Relaxed structures from a DFT study of interstitial N at the 30° Shockley partial in Ge (Fd-3m)

They can include metastable forms and reference structures, such as a clean host or a free molecule. Learned potentials proposed many of the starting structures, and made any amorphous part.

The defect in the perfect supercell (Ge576N, charge -1), relaxed in r2SCAN:
577
Lattice="20.8635 -19.6703 0 20.8635 19.6703 0 0 0 16.0607" pbc="T T T"
Ge 20.872 -17.196 0.009
Ge 23.187 -16.383 0.004
Ge 16.226 -13.924 0.009
Ge 23.181 -13.926 -0.001
Ge 18.544 -13.107 0.004
Ge 11.589 -10.654 0.007
Ge 18.542 -10.65 0.001
Ge 13.906 -9.832 0.003
Ge 13.908 -7.374 0.001
Ge 9.273 -6.555 0.003
Ge 9.277 -4.096 0.003
Ge 23.19 -4.096 -0.001
Ge 30.164 -4.102 0.008
Ge 4.643 -3.275 0.007
Ge 11.594 -3.275 -0.001
Ge 25.512 -3.282 0.002
Ge 4.641 -0.817 0.005
Ge 25.514 -0.822 0.002
Ge 39.43 -0.787 0.02
Ge 32.436 -0.728 0.041
Ge 0.017 0.019 0.014
Ge 6.959 0.003 0.001
Ge 27.836 -0.008 0.002
Ge 34.78 0.023 0.03
Ge 27.827 2.453 0.01
Ge 34.774 2.476 0.019
Ge 23.187 3.279 0.001
Ge 30.144 3.278 0.012
Ge 37.093 3.291 0.013
Ge 23.184 5.738 -0.001
Ge 30.136 5.736 0.012
Ge 25.503 6.555 0.004
Ge 32.453 6.558 0.009
Ge 25.5 9.015 0.003
Ge 27.818 9.837 0.006
Ge 20.861 12.3 0
Ge 27.818 12.295 0.004
Ge 23.182 13.117 0.004
Ge 16.287 13.178 0.02
Ge 23.189 15.576 0.011
Ge 18.621 16.431 0.047
Ge 37.19 -4.041 0.065
Ge 32.435 -3.159 0.192
Ge 15.046 6.642 1.946
Ge 15.015 9.14 1.891
Ge 19.706 -16.384 2.016
Ge 19.703 -13.927 2.012
Ge 26.661 -13.928 2
Ge 15.066 -13.107 2.017
Ge 22.02 -13.109 2.007
Ge 15.065 -10.65 2.012
Ge 22.019 -10.651 2.004
Ge 28.978 -10.647 1.989
Ge 10.43 -9.834 2.014
Ge 17.382 -9.831 2.008
Ge 24.336 -9.833 1.999
Ge 31.296 -9.821 1.98
Ge 10.43 -7.375 2.011
Ge 17.383 -7.373 2.006
Ge 24.34 -7.374 1.997
Ge 31.297 -7.362 1.985
Ge 12.747 -6.554 2.008
Ge 19.701 -6.553 2.003
Ge 26.66 -6.558 1.987
Ge 33.596 -6.492 2.041
Ge 5.801 -4.095 2.014
Ge 12.754 -4.096 2.006
Ge 19.71 -4.095 2.003
Ge 26.671 -4.098 2.013
Ge 8.119 -3.275 2.01
Ge 15.072 -3.275 2.004
Ge 22.029 -3.276 2.006
Ge 28.995 -3.286 2.017
Ge 35.946 -3.255 2.047
Ge 1.171 -0.81 2.021
Ge 8.119 -0.816 2.008
Ge 15.073 -0.817 2
Ge 22.031 -0.817 2.005
Ge 28.987 -0.821 2.019
Ge 35.937 -0.799 2.037
Ge 3.487 0.008 2.015
Ge 10.437 0.007 2.003
Ge 17.39 0.004 1.998
Ge 24.351 -0.002 2.009
Ge 38.257 0.013 2.028
Ge 3.483 2.466 2.011
Ge 10.436 2.467 1.998
Ge 17.389 2.463 1.99
Ge 24.347 2.457 2.009
Ge 31.287 2.489 2.042
Ge 38.251 2.47 2.022
Ge 5.8 3.284 2.005
Ge 12.754 3.292 1.992
Ge 19.707 3.284 2
Ge 26.666 3.274 2.015
Ge 33.613 3.289 2.028
Ge 19.704 5.744 1.996
Ge 26.662 5.734 2.014
Ge 33.611 5.745 2.021
Ge 12.751 5.755 1.981
Ge 8.115 6.564 1.994
Ge 22.024 6.559 2.005
Ge 28.978 6.558 2.019
Ge 22.022 9.018 2.003
Ge 28.975 9.017 2.015
Ge 24.341 9.836 2.01
Ge 17.371 9.862 1.986
Ge 17.41 12.317 2.02
Ge 24.343 12.295 2.011
Ge 19.726 13.129 2.019
Ge 26.661 13.116 2.012
Ge 19.747 15.587 2.047
Ge 22.055 16.402 2.032
Ge 33.608 -4.042 2.143
Ge 31.291 0.041 2.058
Ge 20.865 -17.207 4.023
Ge 23.183 -16.388 4.018
Ge 16.224 -13.928 4.025
Ge 23.181 -13.929 4.014
Ge 18.541 -13.109 4.02
Ge 25.499 -13.11 4.008
Ge 11.587 -10.652 4.023
Ge 18.541 -10.651 4.016
Ge 25.498 -10.651 4.005
Ge 13.905 -9.832 4.019
Ge 20.858 -9.831 4.011
Ge 27.816 -9.83 3.999
Ge 13.905 -7.374 4.015
Ge 20.86 -7.372 4.009
Ge 27.813 -7.372 3.999
Ge 9.273 -6.555 4.019
Ge 16.221 -6.553 4.011
Ge 23.179 -6.554 4.005
Ge 30.132 -6.55 3.996
Ge 9.277 -4.096 4.018
Ge 16.232 -4.095 4.011
Ge 23.189 -4.095 4.015
Ge 30.143 -4.091 4.041
Ge 37.099 -4.084 4.049
Ge 4.652 -3.274 4.027
Ge 11.595 -3.275 4.013
Ge 18.551 -3.276 4.01
Ge 25.51 -3.279 4.021
Ge 4.644 -0.815 4.022
Ge 11.595 -0.816 4.01
Ge 18.552 -0.819 4.004
Ge 25.508 -0.82 4.022
Ge 39.413 -0.811 4.035
Ge 0.005 0.005 4.028
Ge 6.961 0.004 4.016
Ge 13.913 0.006 4.005
Ge 20.871 0.003 4.012
Ge 27.828 -0.006 4.03
Ge 34.774 0.01 4.048
Ge 6.959 2.463 4.012
Ge 13.912 2.465 3.997
Ge 20.868 2.462 4.008
Ge 27.822 2.455 4.028
Ge 34.77 2.467 4.037
Ge 9.276 3.284 4.006
Ge 16.223 3.304 3.981
Ge 23.188 3.277 4.016
Ge 30.134 3.292 4.05
Ge 37.089 3.284 4.03
Ge 9.275 5.743 4.001
Ge 23.184 5.737 4.013
Ge 30.131 5.747 4.035
Ge 16.215 5.773 3.956
Ge 11.592 6.566 3.993
Ge 18.542 6.568 3.998
Ge 25.503 6.554 4.021
Ge 32.452 6.561 4.029
Ge 11.59 9.025 3.986
Ge 18.535 9.026 3.994
Ge 25.5 9.014 4.019
Ge 20.859 9.84 4.007
Ge 27.817 9.838 4.022
Ge 13.906 9.856 3.969
Ge 13.913 12.313 3.992
Ge 20.878 12.298 4.021
Ge 27.818 12.296 4.021
Ge 16.234 13.128 4.021
Ge 23.194 13.117 4.023
Ge 23.202 15.576 4.035
Ge 18.556 16.401 4.04
Ge 32.452 -3.244 4.134
Ge 32.45 -0.791 4.066
Ge 19.701 -16.391 6.031
Ge 19.7 -13.932 6.026
Ge 26.657 -13.932 6.015
Ge 15.063 -13.112 6.032
Ge 22.018 -13.112 6.021
Ge 15.063 -10.653 6.027
Ge 22.017 -10.653 6.018
Ge 28.974 -10.654 6.006
Ge 10.429 -9.832 6.031
Ge 17.38 -9.832 6.022
Ge 24.334 -9.834 6.013
Ge 10.431 -7.375 6.027
Ge 17.378 -7.373 6.018
Ge 24.334 -7.375 6.013
Ge 31.29 -7.377 6
Ge 12.748 -6.554 6.024
Ge 19.692 -6.552 6.012
Ge 26.653 -6.556 6.008
Ge 33.607 -6.547 5.975
Ge 5.805 -4.097 6.033
Ge 12.753 -4.096 6.021
Ge 19.711 -4.093 6.02
Ge 26.666 -4.097 6.034
Ge 8.121 -3.277 6.027
Ge 15.071 -3.275 6.018
Ge 22.033 -3.275 6.025
Ge 1.162 -0.817 6.035
Ge 8.118 -0.819 6.023
Ge 15.073 -0.817 6.012
Ge 22.03 -0.816 6.022
Ge 28.985 -0.82 6.045
Ge 3.479 0.002 6.029
Ge 10.436 0 6.018
Ge 17.39 0.006 6.005
Ge 24.351 -0.002 6.032
Ge 38.248 0.002 6.043
Ge 3.478 2.46 6.025
Ge 10.435 2.458 6.012
Ge 17.387 2.466 5.99
Ge 24.346 2.457 6.028
Ge 38.247 2.461 6.038
Ge 5.796 3.279 6.019
Ge 12.752 3.278 6.006
Ge 19.706 3.283 6.013
Ge 26.666 3.271 6.038
Ge 33.612 3.279 6.048
Ge 12.751 5.735 5.997
Ge 19.702 5.743 6.008
Ge 26.661 5.732 6.031
Ge 33.609 5.737 6.037
Ge 15.073 6.545 5.983
Ge 8.112 6.558 6.009
Ge 22.023 6.558 6.018
Ge 28.975 6.563 6.041
Ge 15.075 8.996 5.961
Ge 22.019 9.017 6.017
Ge 28.974 9.02 6.033
Ge 10.43 9.835 5.997
Ge 17.385 9.838 6.008
Ge 24.339 9.834 6.025
Ge 17.395 12.298 6.022
Ge 24.346 12.293 6.031
Ge 19.713 13.116 6.024
Ge 26.663 13.115 6.03
Ge 19.71 15.575 6.044
Ge 22.029 16.394 6.036
Ge 33.616 -4.089 6.121
Ge 28.985 -3.28 6.051
Ge 35.935 -3.273 6.061
Ge 35.929 -0.814 6.057
Ge 31.301 0.004 6.082
Ge 31.292 2.462 6.058
Ge 13.926 12.239 7.905
Ge 20.86 -17.213 8.038
Ge 23.177 -16.394 8.032
Ge 16.221 -13.936 8.039
Ge 23.176 -13.935 8.028
Ge 18.537 -13.114 8.033
Ge 25.493 -13.117 8.023
Ge 11.588 -10.654 8.038
Ge 18.537 -10.655 8.029
Ge 25.491 -10.658 8.019
Ge 13.905 -9.832 8.035
Ge 20.852 -9.834 8.023
Ge 27.808 -9.84 8.013
Ge 13.907 -7.373 8.031
Ge 20.843 -7.375 8.017
Ge 27.807 -7.381 8.012
Ge 9.274 -6.556 8.035
Ge 16.224 -6.552 8.028
Ge 23.154 -6.554 8.009
Ge 30.129 -6.569 8.015
Ge 9.278 -4.098 8.034
Ge 16.23 -4.093 8.027
Ge 23.193 -4.095 8.035
Ge 4.639 -3.279 8.038
Ge 11.595 -3.279 8.03
Ge 18.547 -3.269 8.025
Ge 4.638 -0.821 8.035
Ge 11.595 -0.822 8.025
Ge 18.547 -0.809 8.021
Ge 25.515 -0.821 8.042
Ge 6.956 -0.002 8.03
Ge 13.913 -0.002 8.021
Ge 20.868 0.004 8.028
Ge 27.828 2.449 8.048
Ge 6.954 2.455 8.026
Ge 13.912 2.454 8.013
Ge 20.864 2.463 8.025
Ge 9.272 3.273 8.02
Ge 16.235 3.262 8.004
Ge 23.184 3.279 8.033
Ge 37.084 3.275 8.046
Ge 9.269 5.729 8.014
Ge 16.237 5.712 7.987
Ge 23.18 5.738 8.03
Ge 30.135 5.734 8.047
Ge 11.588 6.545 8.006
Ge 18.546 6.558 8.018
Ge 25.5 6.554 8.037
Ge 32.452 6.558 8.045
Ge 11.587 9.001 7.999
Ge 18.543 9.018 8.018
Ge 25.498 9.013 8.034
Ge 13.915 9.793 7.964
Ge 20.862 9.835 8.026
Ge 27.815 9.838 8.039
Ge 20.861 12.294 8.036
Ge 27.819 12.295 8.038
Ge 16.224 13.109 8.023
Ge 23.181 13.113 8.037
Ge 23.184 15.572 8.043
Ge 20.859 19.668 8.042
Ge 30.147 -4.11 8.059
Ge 37.089 -4.1 8.066
Ge 25.52 -3.28 8.05
Ge 32.462 -3.285 8.146
Ge 32.444 -0.819 8.106
Ge 39.403 -0.821 8.052
Ge 27.839 -0.013 8.063
Ge 34.767 -0.01 8.069
Ge 34.767 2.452 8.056
Ge 30.144 3.275 8.069
Ge 18.545 16.389 8.053
Ge 33.645 -6.656 9.877
Ge 19.696 -16.396 10.045
Ge 19.696 -13.936 10.04
Ge 26.65 -13.943 10.029
Ge 15.064 -13.112 10.047
Ge 22.011 -13.117 10.034
Ge 15.065 -10.654 10.041
Ge 22.009 -10.658 10.03
Ge 28.963 -10.672 10.017
Ge 10.43 -9.834 10.045
Ge 17.382 -9.832 10.038
Ge 24.323 -9.84 10.023
Ge 10.432 -7.376 10.043
Ge 17.383 -7.373 10.036
Ge 24.298 -7.379 10.01
Ge 31.284 -7.4 10.014
Ge 12.749 -6.554 10.04
Ge 19.699 -6.551 10.032
Ge 26.602 -6.561 9.994
Ge 5.798 -4.098 10.044
Ge 12.754 -4.096 10.038
Ge 19.707 -4.091 10.034
Ge 8.116 -3.28 10.04
Ge 15.072 -3.275 10.035
Ge 22.027 -3.275 10.038
Ge 1.157 -0.822 10.048
Ge 8.115 -0.823 10.037
Ge 15.072 -0.817 10.031
Ge 22.029 -0.816 10.037
Ge 3.475 -0.004 10.042
Ge 10.433 -0.005 10.032
Ge 17.389 0.006 10.032
Ge 24.349 -0.001 10.045
Ge 3.473 2.454 10.039
Ge 10.431 2.45 10.027
Ge 17.387 2.464 10.027
Ge 24.346 2.458 10.042
Ge 5.791 3.271 10.033
Ge 12.75 3.267 10.021
Ge 19.706 3.282 10.033
Ge 12.749 5.72 10.011
Ge 19.702 5.741 10.03
Ge 26.661 5.733 10.045
Ge 8.104 6.543 10.021
Ge 15.077 6.512 9.989
Ge 22.022 6.558 10.037
Ge 15.081 8.952 9.961
Ge 22.019 9.017 10.037
Ge 28.975 9.015 10.046
Ge 10.418 9.816 10.004
Ge 17.378 9.833 10.024
Ge 24.339 9.834 10.042
Ge 17.365 12.296 10.048
Ge 24.341 12.293 10.044
Ge 19.691 13.111 10.041
Ge 26.658 13.114 10.044
Ge 33.647 -4.213 10.109
Ge 26.694 -4.102 10.059
Ge 29.035 -3.294 10.093
Ge 35.923 -3.28 10.075
Ge 29.026 -0.827 10.066
Ge 35.913 -0.817 10.091
Ge 38.235 -0.007 10.058
Ge 31.303 2.425 10.07
Ge 38.243 2.454 10.054
Ge 26.666 3.273 10.051
Ge 33.61 3.274 10.065
Ge 33.612 5.732 10.05
Ge 28.978 6.557 10.052
Ge 19.703 15.57 10.059
Ge 22.021 16.389 10.051
Ge 31.358 -0.04 10.172
Ge 13.915 12.136 11.844
Ge 23.172 -16.404 12.046
Ge 23.164 -13.947 12.041
Ge 18.541 -13.108 12.048
Ge 25.477 -13.138 12.036
Ge 18.542 -10.651 12.045
Ge 25.463 -10.686 12.03
Ge 27.771 -9.883 12.019
Ge 13.906 -9.833 12.049
Ge 20.858 -9.831 12.04
Ge 13.908 -7.375 12.047
Ge 20.858 -7.372 12.04
Ge 27.692 -7.437 11.987
Ge 29.973 -6.66 11.986
Ge 9.273 -6.555 12.05
Ge 16.225 -6.553 12.044
Ge 23.175 -6.555 12.037
Ge 9.276 -4.097 12.048
Ge 16.23 -4.095 12.043
Ge 23.191 -4.096 12.045
Ge 11.594 -3.276 12.045
Ge 18.549 -3.274 12.043
Ge 4.636 -0.823 12.05
Ge 11.594 -0.818 12.042
Ge 18.549 -0.815 12.04
Ge 6.954 -0.006 12.044
Ge 13.912 0.003 12.039
Ge 20.868 0.003 12.044
Ge 6.95 2.45 12.041
Ge 13.91 2.461 12.034
Ge 20.866 2.462 12.042
Ge 9.268 3.265 12.034
Ge 16.226 3.288 12.036
Ge 23.186 3.279 12.048
Ge 9.261 5.718 12.029
Ge 16.221 5.749 12.029
Ge 23.182 5.738 12.046
Ge 11.581 6.53 12.017
Ge 18.542 6.564 12.037
Ge 11.573 8.978 12.005
Ge 18.537 9.023 12.037
Ge 25.499 9.014 12.05
Ge 13.918 9.725 11.957
Ge 20.858 9.839 12.044
Ge 20.858 12.298 12.047
Ge 23.179 13.114 12.05
Ge 20.856 -17.218 12.052
Ge 16.225 -13.932 12.053
Ge 11.589 -10.656 12.052
Ge 30.159 -4.217 12.104
Ge 37.075 -4.103 12.083
Ge 4.639 -3.28 12.051
Ge 25.512 -3.28 12.053
Ge 32.481 -1.155 12.109
Ge 25.516 -0.821 12.052
Ge 39.402 -0.823 12.063
Ge 27.839 -0.013 12.06
Ge 34.693 -0.021 12.077
Ge 27.83 2.448 12.057
Ge 34.772 2.437 12.065
Ge 30.148 3.273 12.066
Ge 37.083 3.28 12.059
Ge 30.136 5.731 12.058
Ge 25.502 6.555 12.051
Ge 32.453 6.557 12.056
Ge 27.817 9.837 12.053
Ge 27.818 12.295 12.051
Ge 16.176 13.1 12.054
Ge 23.186 15.572 12.055
Ge 18.535 16.383 12.069
Ge 20.857 19.663 12.056
Ge 32.612 -4.03 12.337
Ge 33.135 -6.453 13.226
Ge 26.631 -13.964 14.045
Ge 28.917 -10.719 14.026
Ge 22.019 -10.649 14.049
Ge 24.335 -9.834 14.044
Ge 31.113 -7.531 13.955
Ge 24.332 -7.374 14.048
Ge 19.701 -6.553 14.049
Ge 26.649 -6.563 14.037
Ge 19.71 -4.095 14.05
Ge 15.072 -0.816 14.047
Ge 10.434 0.002 14.05
Ge 17.389 0.007 14.047
Ge 31.35 -0.022 14.008
Ge 10.433 2.46 14.045
Ge 17.387 2.467 14.043
Ge 5.782 3.257 14.05
Ge 12.75 3.283 14.042
Ge 19.706 3.284 14.048
Ge 12.746 5.741 14.033
Ge 19.703 5.744 14.046
Ge 8.079 6.511 14.035
Ge 15.057 6.58 14.039
Ge 15.047 9.046 14.021
Ge 10.361 9.728 14.013
Ge 17.373 9.848 14.042
Ge 19.717 -16.372 14.061
Ge 19.708 -13.918 14.056
Ge 15.065 -13.111 14.06
Ge 22.023 -13.106 14.051
Ge 15.066 -10.653 14.057
Ge 10.431 -9.834 14.059
Ge 17.383 -9.832 14.053
Ge 10.432 -7.376 14.057
Ge 17.384 -7.374 14.051
Ge 12.749 -6.554 14.054
Ge 5.8 -4.097 14.059
Ge 12.753 -4.096 14.053
Ge 26.679 -4.101 14.057
Ge 8.117 -3.277 14.056
Ge 15.071 -3.275 14.05
Ge 22.029 -3.277 14.052
Ge 29.002 -3.282 14.063
Ge 36.091 -3.155 14.135
Ge 1.158 -0.821 14.063
Ge 8.116 -0.819 14.053
Ge 22.03 -0.818 14.051
Ge 29.02 -0.818 14.065
Ge 35.961 -0.726 14.065
Ge 3.474 -0.007 14.058
Ge 24.35 -0.002 14.056
Ge 38.278 0.045 14.072
Ge 3.467 2.447 14.055
Ge 31.301 2.437 14.071
Ge 24.348 2.457 14.056
Ge 38.267 2.492 14.065
Ge 26.668 3.273 14.06
Ge 33.612 3.277 14.064
Ge 26.662 5.733 14.059
Ge 33.612 5.735 14.064
Ge 22.022 6.56 14.052
Ge 28.979 6.557 14.063
Ge 22.02 9.019 14.051
Ge 28.976 9.015 14.06
Ge 24.339 9.836 14.056
Ge 17.372 12.307 14.053
Ge 24.34 12.295 14.057
Ge 19.695 13.12 14.053
Ge 26.659 13.115 14.058
Ge 19.711 15.578 14.072
Ge 22.028 16.391 14.063
Ge 33.865 -4.008 14.504
N 34.035 -5.866 14.754
Ge 13.839 10.073 15.92
Ge 27.814 -9.836 16.041
Ge 27.831 -7.373 16.039
Ge 30.16 -6.569 16.015
Ge 13.911 2.463 16.049
Ge 16.226 3.291 16.049
Ge 9.275 5.749 16.045
Ge 16.221 5.754 16.039
Ge 11.597 6.583 16.038
Ge 11.587 9.049 16.02
Ge 18.537 9.029 16.049
Ge 13.897 12.654 16.024
Ge 25.497 -13.111 16.054
Ge 25.496 -10.652 16.051
Ge 20.859 -9.831 16.057
Ge 20.858 -7.373 16.057
Ge 16.225 -6.553 16.059
Ge 23.174 -6.555 16.055
Ge 16.231 -4.095 16.057
Ge 18.549 -3.275 16.056
Ge 11.594 -0.817 16.057
Ge 18.55 -0.816 16.053
Ge 13.912 0.005 16.054
Ge 20.869 0.003 16.058
Ge 6.958 2.462 16.058
Ge 20.868 2.462 16.055
Ge 9.277 3.288 16.052
Ge 18.541 6.569 16.05
Ge 20.86 9.841 16.058
